Relaxed crystal structures

Tm2Pd3In (P-3m1), relaxed in r2SCAN:
{"group": "P-3m1", "cell": {"a": 4.792, "c": 11.58}, "sites": [["Tm", "1a", 0, 0, 0], ["Tm", "1b", 0, 0, 0.5], ["Tm", "2d", "1/3", "2/3", 0.1784], ["Pd", "2c", 0, 0, 0.2496], ["Pd", "2d", "1/3", "2/3", 0.4254], ["Pd", "2d", "1/3", "2/3", 0.9185], ["In", "2d", "1/3", "2/3", 0.6676]]}
